Relaxed structures: Hg0.0625Zn0.9375Te/Zn0.375Cd0.625Se on InP(001)

Each layer is strained to the substrate's lattice, and an alloy is one quasirandom cell.

A superlattice of the two layers (Cd15Hg2Se24Te24Zn31), relaxed in r2SCAN:
96
Lattice="8.3226 0 0 0 8.3226 0 0 0 37.1302" pbc="T T T"
Zn 4.161 0.041 0.831
Zn 0 4.103 0.838
Zn 4.161 4.119 0.835
Hg 0 0.067 0.873
Te 2.08 4.128 2.421
Te 6.243 4.128 2.421
Te 2.191 0.012 2.537
Te 6.132 0.012 2.537
Zn 2.095 6.203 4.022
Zn 6.227 6.203 4.022
Zn 2.097 2.104 4.064
Zn 6.226 2.104 4.064
Te 0 2.08 5.621
Te 4.161 2.089 5.647
Te 0 6.235 5.592
Te 4.161 6.227 5.615
Zn 0 4.167 7.19
Zn 4.161 4.169 7.192
Zn 0 8.311 7.192
Zn 4.161 8.31 7.194
Te 2.093 4.163 8.752
Te 6.23 4.163 8.752
Te 2.085 8.322 8.778
Te 6.238 8.322 8.778
Zn 2.112 2.097 10.342
Zn 6.211 2.097 10.342
Zn 2.111 6.228 10.336
Zn 6.211 6.228 10.336
Te 0 6.145 11.838
Te 0 2.187 11.855
Te 4.161 2.087 11.975
Te 4.161 6.242 11.957
Zn 0 4.178 13.538
Hg 0 8.319 13.534
Zn 4.161 8.315 13.541
Zn 4.161 4.177 13.562
Te 2.062 4.186 15.135
Te 6.261 4.186 15.135
Te 2.178 8.305 15.227
Te 6.145 8.305 15.227
Zn 2.069 2.107 16.709
Zn 6.254 2.107 16.709
Zn 2.066 6.222 16.788
Zn 6.256 6.222 16.788
Te 4.161 2.119 18.233
Te 0 2.019 18.282
Te 4.161 6.214 18.34
Te 0 6.329 18.397
Zn 0 0.072 20.028
Cd 4.161 0.056 20.083
Cd 0 4.121 20.079
Cd 4.161 4.113 20.149
Se 1.948 0.13 21.531
Se 6.375 0.13 21.531
Se 2.062 4.043 21.715
Se 6.261 4.043 21.715
Zn 2.035 2.034 23.103
Zn 6.287 2.034 23.103
Cd 2.027 6.301 23.058
Cd 6.295 6.301 23.058
Se 4.161 1.945 24.394
Se 0 2.069 24.531
Se 4.161 6.345 24.572
Se 0 6.236 24.708
Zn 0 0.031 25.944
Zn 4.161 0.029 25.935
Zn 0 4.113 25.958
Cd 4.161 4.095 25.95
Se 2.078 0.011 27.268
Se 6.244 0.011 27.268
Se 1.96 4.157 27.412
Se 6.362 4.157 27.412
Cd 2.019 2.028 28.943
Cd 6.304 2.028 28.943
Cd 2.022 6.302 28.957
Cd 6.3 6.302 28.957
Se 4.161 2.056 30.434
Se 4.161 6.266 30.495
Se 0 1.946 30.62
Se 0 6.378 30.676
Cd 4.161 4.13 32.019
Zn 0 0.035 32.146
Cd 4.161 0.034 32.102
Cd 0 4.136 32.081
Se 1.987 0.11 33.605
Se 6.336 0.11 33.605
Se 2.113 4.043 33.645
Se 6.21 4.043 33.645
Zn 2.1 2.073 35.096
Zn 6.223 2.073 35.096
Cd 2.1 6.248 35.068
Cd 6.223 6.248 35.068
Se 0 2.196 36.409
Se 4.161 2.062 36.51
Se 0 6.117 36.615
Se 4.161 6.248 36.703
